Relaxed structures: amorphous Si69Al20Zr11 oxynitride with 31% N

A learned potential made each cell by melting and quenching, and DFT then relaxed it at 0 K.

A cell of the glass, with its volume free (Al8N20O44Si27Zr4), relaxed in r2SCAN+rVV10:
103
Lattice="10.7566 0 0 0 10.7566 0 0 0 10.7566" pbc="T T T"
Si 7.17 8.703 0.041
O 8.342 2.061 0.19
O 8.223 7.455 0.209
Si 7.165 0.995 0.545
O 6.249 4.842 0.836
O 5.766 8.472 0.785
N 7.743 10.161 0.881
Al 2.203 0.921 1.009
Si 3.4 3.897 1.113
O 10.35 9.402 1.062
O 10.364 3.304 1.166
O 1.886 7.604 1.2
N 3.47 2.174 1.331
O 1.874 4.507 1.313
O 6.204 1.705 1.652
Si 8.998 9.742 1.967
Si 0.411 4.399 2.065
N 10.433 5.937 2.323
O 1.489 0.29 2.408
Si 4.73 1.624 2.383
Si 5.801 5.033 2.405
N 4.163 4.608 2.516
Al 5.623 8.132 2.455
O 4.524 0.031 2.664
O 6.329 6.578 2.708
Al 0.996 7.253 2.675
O 8.534 8.409 2.851
N 9.558 0.174 3.04
Zr 8.558 6.206 3.034
O 7.08 4.419 3.274
N 4.043 8.398 3.389
O 0.544 8.716 3.437
Si 0.484 10.333 3.444
N 0.908 3.816 3.606
Al 2.639 4.595 3.719
O 2.234 6.438 3.757
O 6.364 9.283 3.844
O 4.668 2.267 3.864
Si 4.732 9.822 3.959
Si 8.811 0.856 4.502
Si 3.399 7.358 4.497
O 9.159 4.432 4.611
N 7.348 1.734 4.758
Si 10.496 3.44 4.759
O 8.56 7.062 4.825
Al 7.981 8.824 4.753
O 9.945 1.966 4.856
Al 7.456 3.636 4.878
O 4.547 6.308 4.991
O 0.867 10.652 5.016
N 2.883 4.293 5.52
N 8.995 10.237 5.513
N 4.388 10.432 5.491
Zr 5.485 1.611 5.586
N 5.732 4.035 5.841
O 2.912 8.163 5.883
Si 4.345 5.005 5.981
O 0.743 6.097 6.112
Si 10.567 10.159 6.188
O 0.418 3.48 6.353
Si 1.574 4.761 6.453
O 7.373 8.409 6.453
Si 3.656 9.414 6.612
Zr 8.282 6.191 6.659
O 7.96 4.095 6.837
O 0.165 8.69 6.77
O 6.475 6.345 7.376
O 6.224 10.6 7.4
Si 6.43 3.793 7.45
N 3.992 5.643 7.54
N 0.172 0.443 7.567
N 5.78 2.258 7.599
O 4.912 8.426 7.589
Si 6.555 9.054 7.647
O 2.799 10.186 7.757
Zr 0.511 7.118 7.867
O 8.226 1.264 8.074
Si 0.791 3.096 8.141
Si 5.1 6.752 8.075
O 2.073 2.057 8.185
N 1.467 4.632 8.183
N 9.345 6.683 8.217
Si 1.711 0.472 8.436
Si 6.643 1.095 8.377
Si 9.709 1.043 8.611
O 6.38 4.325 8.997
Al 2.958 5.236 9.016
N 10.281 2.597 9.167
O 7.028 8.87 9.159
O 2.412 6.917 9.314
O 0.686 8.613 9.644
O 5.319 6.582 9.672
O 9.614 10.627 9.729
O 6.298 0.816 9.921
Al 9.185 6.302 10.029
N 1.507 0.268 10.187
Si 5.498 4.997 10.176
N 3.907 4.427 10.34
O 0.177 6.28 10.275
O 8.77 4.66 10.361
Si 0.156 9.96 10.417
Si 1.374 7.325 10.506
Si 9.411 3.229 10.592

A cell of the glass, with its volume free (Al7N19O42Si26Zr4), relaxed in r2SCAN+rVV10:
98
Lattice="10.5727 0 0 0 10.5727 0 0 0 10.5727" pbc="T T T"
N 1.686 3.21 0.105
O 8.635 9.364 0.08
Si 4.238 0.967 0.184
O 6.476 3.329 0.307
N 4.977 10.021 0.395
Si 9.903 5.274 0.457
N 9.069 6.778 0.647
Si 7.332 6.952 0.708
Si 9.762 8.341 0.683
N 3.854 7.37 0.804
O 8.816 4.134 0.898
O 9.732 0.794 1.221
O 6.641 5.621 1.24
Si 3.928 9.015 1.242
Zr 6.927 10.103 1.221
N 2.256 9.702 1.258
Si 7.288 4.164 1.414
O 0.531 5.076 1.539
Si 1.738 3.975 1.595
N 3.872 1.712 1.673
O 7.093 8.083 1.83
O 3.066 4.913 1.86
O 6.601 1.163 2.185
Si 3.31 6.492 2.155
N 10.233 8.881 2.323
Si 1.387 8.794 2.532
Si 9.578 0.022 2.628
O 1.929 7.284 2.591
O 4.45 9.093 2.815
O 1.773 2.999 2.918
O 6.982 3.697 2.945
O 8.128 9.995 3.02
Zr 2.475 0.878 3.095
Zr 5.256 2.181 3.072
O 4.399 6.594 3.378
Zr 8.471 7.896 3.768
O 1.72 9.719 3.801
O 10.129 0.911 3.888
O 8.308 5.985 3.888
Si 4.868 8.022 3.98
N 4.076 0.914 4.265
O 4.369 3.802 4.317
Al 2.577 3.891 4.277
O 6.49 8.173 4.34
Al 7.884 4.369 4.401
O 1.921 5.443 4.421
O 9.292 3.355 4.619
Si 9.444 1.835 5.133
O 0.111 7.252 5.233
O 7.972 1.307 5.541
O 2.103 2.83 5.538
O 4.449 8.388 5.484
O 8.658 8.67 5.637
Si 1.283 6.161 5.696
Si 4.999 3.753 5.858
N 6.671 4.219 5.869
Si 4.295 0.679 5.968
Al 6.14 8.72 6.045
N 5.046 2.162 6.424
O 5.822 10.424 6.432
Si 9.994 8.183 6.45
N 10.464 1.764 6.553
Al 6.73 1.397 6.712
Si 1.018 3.092 6.698
N 0.624 4.848 6.704
O 4.091 4.831 6.694
N 2.352 7.065 6.674
O 3.1 10.484 6.693
N 0.416 9.44 6.983
O 6.755 7.667 7.247
Al 2.287 8.959 7.189
Si 7.23 4.25 7.458
Si 3.354 5.996 7.537
Si 10.371 0.335 7.594
O 8.774 4.536 7.565
O 9.715 7.034 7.614
Si 10.063 5.462 7.853
O 8.862 0.289 8.214
O 7.079 2.68 8.195
N 1.647 2.965 8.275
O 4.528 6.987 8.332
O 6.454 5.249 8.463
Si 6.164 6.854 8.461
N 2.628 8.827 9.019
N 2.717 5.55 9.066
N 0.533 0.519 9.346
Si 1.577 4.356 9.319
N 10.564 5.091 9.459
O 5.072 1.743 9.584
Si 1.629 1.882 9.572
Si 6.586 2.221 9.74
Al 3.225 7.249 9.683
O 2.818 0.806 9.927
O 6.669 7.423 9.882
Al 9.23 0.396 10.01
Si 1.653 9.698 10.052
O 7.535 1.024 10.248
O 0.47 8.523 10.341

A cell of the glass, with its volume free (Al8N20O44Si26Zr5), relaxed in r2SCAN+rVV10:
103
Lattice="10.7164 0 0 0 10.7164 0 0 0 10.7164" pbc="T T T"
O 8.503 6.434 0.19
O 2.237 9.552 0.163
N 0.591 1.538 0.339
O 7.385 9.111 0.322
Si 8.348 10.41 0.304
O 7.5 1.062 0.437
Si 2.051 2.412 0.39
O 5.805 2.933 0.534
O 2.545 7.021 0.479
Si 2.625 5.395 1.005
O 5.074 0.268 1.072
O 4.196 4.886 1.142
Si 6.154 1.51 1.202
O 0.234 8.112 1.283
Si 1.781 8.399 1.317
N 9.495 10.38 1.541
O 6.535 5.951 1.571
Si 8.13 6.202 1.741
Si 10.451 1.045 1.751
O 2.664 2.393 1.936
O 9.508 2.3 2.153
Si 5.319 5.249 2.279
O 8.678 4.789 2.385
N 1.908 5.432 2.446
Al 9.726 8.722 2.384
O 8.474 7.531 2.522
Si 5.129 10.659 2.728
O 0.913 0.737 2.903
N 6.035 1.455 2.933
O 4.486 6.549 2.946
N 2.351 8.44 2.913
N 5.848 9.223 3.045
Si 2.433 1.327 3.136
Si 9.157 3.476 3.198
O 5.677 4.089 3.309
N 3.556 0.124 3.462
Al 2.794 6.762 3.479
Si 0.827 5.227 3.689
O 10.525 6.422 3.735
Si 5.378 7.845 3.707
Si 6.314 2.724 4.03
N 10.7 3.774 3.971
O 10.072 8.984 4.135
Si 2.847 9.434 4.246
O 6.43 6.762 4.32
N 8.015 2.862 4.35
O 2.214 2.257 4.535
O 2.07 5.742 4.785
N 4.035 8.167 4.892
Si 0.546 2.56 4.998
Al 10.007 7.395 5.035
N 10.19 1.293 5.252
Al 10.678 10.196 5.283
O 5.638 2.65 5.5
N 1.791 9.91 5.498
Si 8.693 2.015 5.735
Si 7.063 6.628 5.815
O 8.632 6.719 5.794
Si 2.741 2.834 6.246
O 1.161 3.207 6.35
O 6.572 8.225 6.35
O 0.501 7.009 6.395
Si 4.915 8.565 6.365
O 5.009 10.173 6.443
O 7.867 0.799 6.529
N 3.58 4.237 6.601
O 9.027 3.269 6.741
Zr 2.71 6.127 6.682
Al 5.425 3.888 6.751
N 6.318 5.486 6.783
N 9.86 9.315 6.792
O 3.172 1.434 6.895
Al 2.051 10.315 7.293
N 4.239 7.481 7.528
Zr 8.058 9.827 7.547
Si 0.043 8.084 7.566
Zr 4.844 0.705 7.975
O 1.514 8.547 8.084
O 5.384 2.753 8.226
Al 5.764 6.434 8.246
Si 9.485 3.602 8.26
O 0.385 3.899 8.471
N 1.071 0.424 8.601
O 2.101 5.977 8.61
O 8.792 4.995 8.741
O 9.787 7.482 8.728
N 3.443 10.085 8.65
O 6.912 7.643 8.878
O 6.316 10.145 8.889
O 9.215 2.299 9.117
O 4.896 5.361 9.291
Zr 3.18 8.049 9.333
Al 10.363 1.042 9.45
Si 1.182 4.89 9.417
O 9.035 10.443 9.478
Si 2.346 0.207 9.72
Si 9.416 6.195 9.651
Zr 4.516 3.559 9.926
Si 6.314 8.783 9.882
N 3.193 1.691 10.068
O 0.116 5.703 10.296
O 4.87 8.285 10.343
N 2.211 4.141 10.574

A cell of the glass, with its volume free (Al7N19O42Si26Zr4), relaxed in r2SCAN+rVV10:
98
Lattice="10.9055 0 0 0 10.9055 0 0 0 10.9055" pbc="T T T"
Zr 5.08 4.948 0.008
O 0.498 3.933 0.079
O 7.018 4.652 0.098
Si 1.808 4.855 0.237
O 5.845 10.043 0.249
O 10.185 10.049 0.427
Si 0.573 2.36 0.611
O 5.243 6.832 0.578
O 7.806 7.727 0.621
O 1.61 8.744 0.685
Si 9.335 7.106 0.783
Si 8.587 1.874 0.864
N 2.296 2.325 1.037
N 9.269 5.439 0.963
Si 2.523 10.013 1.102
Al 5.659 2.191 1.493
Si 6.451 7.362 1.536
N 10.143 1.894 1.695
N 4.722 3.732 1.654
O 2.309 4.86 1.792
O 3.89 9.663 1.808
Si 9.929 9.574 1.922
Si 5.483 10.028 1.859
N 7.454 2.55 2.077
Si 3.133 3.46 2.106
O 1.759 0.013 2.168
N 10.013 7.855 2.183
O 6.083 8.64 2.445
O 8.376 9.965 2.35
Zr 8.102 4.669 2.473
O 6.831 6.146 2.55
N 5.824 0.603 2.615
N 10.553 10.236 3.36
Si 6.961 1.544 3.509
Si 9.962 1.995 3.462
Si 1.087 0.131 3.647
O 3.206 3.136 3.759
O 9.462 3.534 3.796
Si 9.633 7.497 3.832
O 9.159 5.924 3.87
Si 8.891 10.282 3.894
N 8.531 1.035 4.124
N 0.615 1.698 4.13
O 6.028 2.448 4.512
N 8.78 8.797 4.746
O 2.063 10.338 4.763
Al 1.719 2.989 4.856
O 0.97 4.504 4.915
Al 10.203 4.809 4.908
Al 4.486 2.99 5.14
O 10.716 7.355 5.09
Si 9.905 8.477 6.057
Si 1.731 9.744 6.238
N 2.962 2.547 6.263
O 4.912 4.263 6.352
O 0.099 9.637 6.381
O 9.539 4.633 6.46
O 2.281 8.224 6.503
O 6.415 9.096 6.816
N 6.654 6.374 7.097
Si 6.163 4.868 7.324
Si 2.329 1.469 7.44
O 7.26 3.678 7.376
Si 7.337 7.802 7.369
N 9.043 7.962 7.406
O 0.739 1.797 7.523
N 2.464 10.697 7.451
Si 8.827 3.985 7.717
O 2.933 5.991 7.746
Si 1.885 7.188 7.67
O 0.443 6.58 7.792
Zr 3.455 4.127 7.968
O 9.375 2.537 8.194
Si 5.929 9.48 8.327
Si 10.492 1.486 8.634
Al 9.807 6.71 8.551
O 9.863 10.884 8.6
O 6.318 0.09 8.757
O 3.014 2.122 8.826
O 5.252 4.606 8.751
O 4.463 9.066 8.756
N 8.991 5.141 8.992
O 7.139 8.532 9.011
Al 2.937 9.779 8.952
O 1.838 8.296 9.064
Zr 8.838 9.815 9.853
O 0.325 1.563 10.102
O 3.075 4.48 10.129
N 10.147 7.687 10.217
Si 6.292 0.511 10.353
Si 0.953 7.815 10.447
Al 3.355 1.647 10.538
Si 8.597 4.608 10.517
O 2.803 10.75 10.503
N 5.181 1.718 10.707
O 8.866 3.036 10.68
O 1.465 6.343 10.714
N 7.948 0.616 10.806

A cell of the glass, with its volume free (Al8N20O44Si27Zr4), relaxed in r2SCAN+rVV10:
103
Lattice="10.8803 0 0 0 10.8803 0 0 0 10.8803" pbc="T T T"
N 8.109 3.837 0.106
O 10.168 7.433 0.109
Si 0.272 0.805 0.308
O 7.774 8.464 0.361
Si 8.59 7.072 0.52
O 1.796 1.356 0.568
O 4.201 4.443 0.621
N 3.575 7.275 0.718
O 9.916 1.702 0.791
Si 3.018 5.71 0.782
O 6.483 10.682 0.951
O 0.13 10.195 1.149
O 5.569 2.208 1.521
O 10.473 4.359 1.541
Si 8.816 4.479 1.55
Si 7.059 9.288 1.554
N 8.18 6.061 1.774
N 3.842 10.879 1.791
Si 5.44 0.607 1.89
Si 4.586 3.422 1.949
Si 2.655 1.17 1.988
O 2.114 5.146 1.96
O 5.825 8.467 2.171
Zr 3.866 8.712 2.317
O 3.23 2.643 2.402
O 8.218 9.565 2.626
Si 0.686 4.773 2.664
O 1.4 0.777 2.939
O 8.293 3.77 2.92
Si 0.641 10.216 2.871
O 5.218 4.472 2.973
N 1.744 8.977 3.092
O 0.218 6.211 3.222
O 5.845 0.225 3.412
Zr 7.007 5.124 3.616
O 0.887 3.627 3.807
O 10.231 10.429 3.822
Si 8.85 9.553 4.111
N 3.953 7.995 4.296
Si 10.824 6.993 4.593
N 9.505 8.068 4.578
Si 2.365 8.518 4.629
Si 6.395 0.262 4.931
O 7.2 1.66 4.895
N 7.009 6.833 4.875
O 3.002 4.301 5.134
Si 1.728 3.315 5.184
O 1.347 7.418 5.292
N 7.597 9.926 5.263
O 7.131 4.177 5.414
Al 5.325 7.437 5.387
Si 8.552 6.99 5.54
N 2.354 1.721 5.616
O 2.364 9.794 5.633
N 9.958 5.943 5.651
Si 7.804 2.785 5.828
O 9.395 2.743 6.037
N 5.1 0.277 6.056
Si 1.876 0.222 6.412
Si 3.935 1.48 6.421
O 0.819 3.872 6.469
Al 4 4.492 6.495
O 4.784 6.063 6.554
N 4.725 2.89 6.917
Si 10.741 5.11 6.908
Al 7.307 9.04 6.861
O 0.397 10.827 6.93
O 8.42 7.658 7.102
N 5.567 8.351 7.109
N 7.446 2.448 7.619
N 3.037 0.481 7.723
Al 9.337 2.962 7.777
O 9.434 4.771 7.849
O 9.154 0.624 7.945
N 0.704 6.158 8.034
Si 5.003 6.958 7.981
O 3.161 4.696 8.07
Zr 4.898 10.199 8.062
Si 5.821 2.634 8.151
O 7.089 10.173 8.186
Si 10.47 10.622 8.332
Si 7.597 0.833 8.547
Si 2.252 5.969 8.625
Zr 9.75 7.097 8.68
N 3.415 7.235 8.675
O 5.752 1.125 8.81
N 10.155 9.064 8.921
O 5.93 6.198 9.05
O 9.995 2.738 9.34
O 5.667 3.78 9.328
Al 2.291 1.103 9.364
N 0.577 0.415 9.569
O 3.292 2.407 9.692
Al 3.822 3.984 9.684
O 4.297 9.424 9.838
Al 7.028 4.989 9.862
O 8.283 6.305 9.926
O 7.937 1.238 10.077
Si 3.291 8.18 10.131
O 2.362 5.285 10.19
O 1.791 8.686 10.304
Si 8.95 2.431 10.533
Al 0.139 8.951 10.593

A cell of the glass, with its volume free (Al8N18O43Si25Zr4), relaxed in r2SCAN+rVV10:
98
Lattice="10.5501 0 0 0 10.5501 0 0 0 10.5501" pbc="T T T"
Al 8.499 0.787 0.029
Si 3.278 6.521 0.238
Si 4.3 3.773 0.558
N 4.564 5.488 0.627
O 0.433 8.715 0.631
N 10.311 5.638 0.66
N 5.825 3.111 0.857
O 8.017 9.876 0.912
O 6.456 7.668 1.005
O 1.666 1.101 1.054
Al 0.265 10.494 1.284
Zr 9.608 3.537 1.381
N 2.41 6.95 1.548
Al 0.615 7.113 1.536
Si 5.718 6.348 1.618
N 5.404 10.19 1.559
O 3.153 3.253 1.651
Si 6.829 9.134 1.665
O 9.62 1.355 1.845
O 6.845 5.329 2.122
Si 2.227 2.086 2.226
Si 6.483 3.736 2.313
N 8.047 3.224 2.802
O 4.868 6.804 2.918
O 3.183 0.997 3.024
Si 4.506 10.491 3.022
N 0.801 2.814 3.059
O 7.303 8.88 3.189
N 0.544 10.464 3.216
Si 10.262 1.353 3.393
O 5.321 3.548 3.43
O 0.708 7.12 3.384
Zr 3.023 6.787 3.517
O 3.515 9.22 3.644
O 2.282 4.989 4.051
Al 2.012 10.133 4.185
N 5.371 0.629 4.325
Si 8.191 3.101 4.498
Si 1.419 3.715 4.48
Al 5.338 2.409 4.699
Si 7.916 8.568 4.651
N 9.291 1.771 4.751
O 9.459 8.189 4.76
O 8.496 4.662 4.947
Si 0.347 7.537 4.926
O 2.367 2.528 5.012
N 7.083 7.213 5.224
O 6.903 2.718 5.43
N 1.565 8.626 5.441
O 4.003 7.055 5.514
N 7.771 10.029 5.544
Si 6.11 10.399 5.641
O 0.379 3.961 5.709
O 5.323 8.978 5.689
Si 7.624 5.713 5.796
Al 3.51 8.825 5.88
N 2.623 0.135 5.953
Si 8.969 0.619 6.031
O 6.03 5.27 6.035
O 0.362 6.422 6.097
Si 5.571 7.19 6.053
Si 2.918 1.797 6.334
O 4.406 2.671 6.29
O 10.398 10.518 6.38
Si 1.247 9.785 6.753
Si 0.632 5.048 6.926
O 5.852 0.608 7.069
Al 5.471 3.971 7.099
O 8.279 5.913 7.23
O 2.205 4.716 7.296
O 8.373 1.29 7.405
O 3.544 8.895 7.616
O 2.091 1.958 7.7
O 5.682 7.427 7.686
Si 6.879 1.377 8.059
O 4.594 5.1 8.074
O 6.519 3.02 8.174
O 1.037 9.297 8.305
N 10.468 5.081 8.467
Si 3.182 4.638 8.579
Si 4.653 8.322 8.602
Zr 8.751 6.184 9.092
O 9.358 8.125 9.182
O 5.555 9.363 9.439
N 3.501 3.356 9.626
Si 10.458 9.234 9.558
N 6.763 1.038 9.723
Zr 2.199 1.755 9.678
O 2.253 5.598 9.721
O 3.802 7.599 9.762
O 7.492 4.969 9.913
N 10.19 0.27 10.031
Al 6.975 3.28 9.972
Si 0.668 4.903 9.968
O 3.883 0.735 10.058
Si 5.361 0.142 10.361
O 0.81 3.338 10.435
O 8.583 2.649 10.511
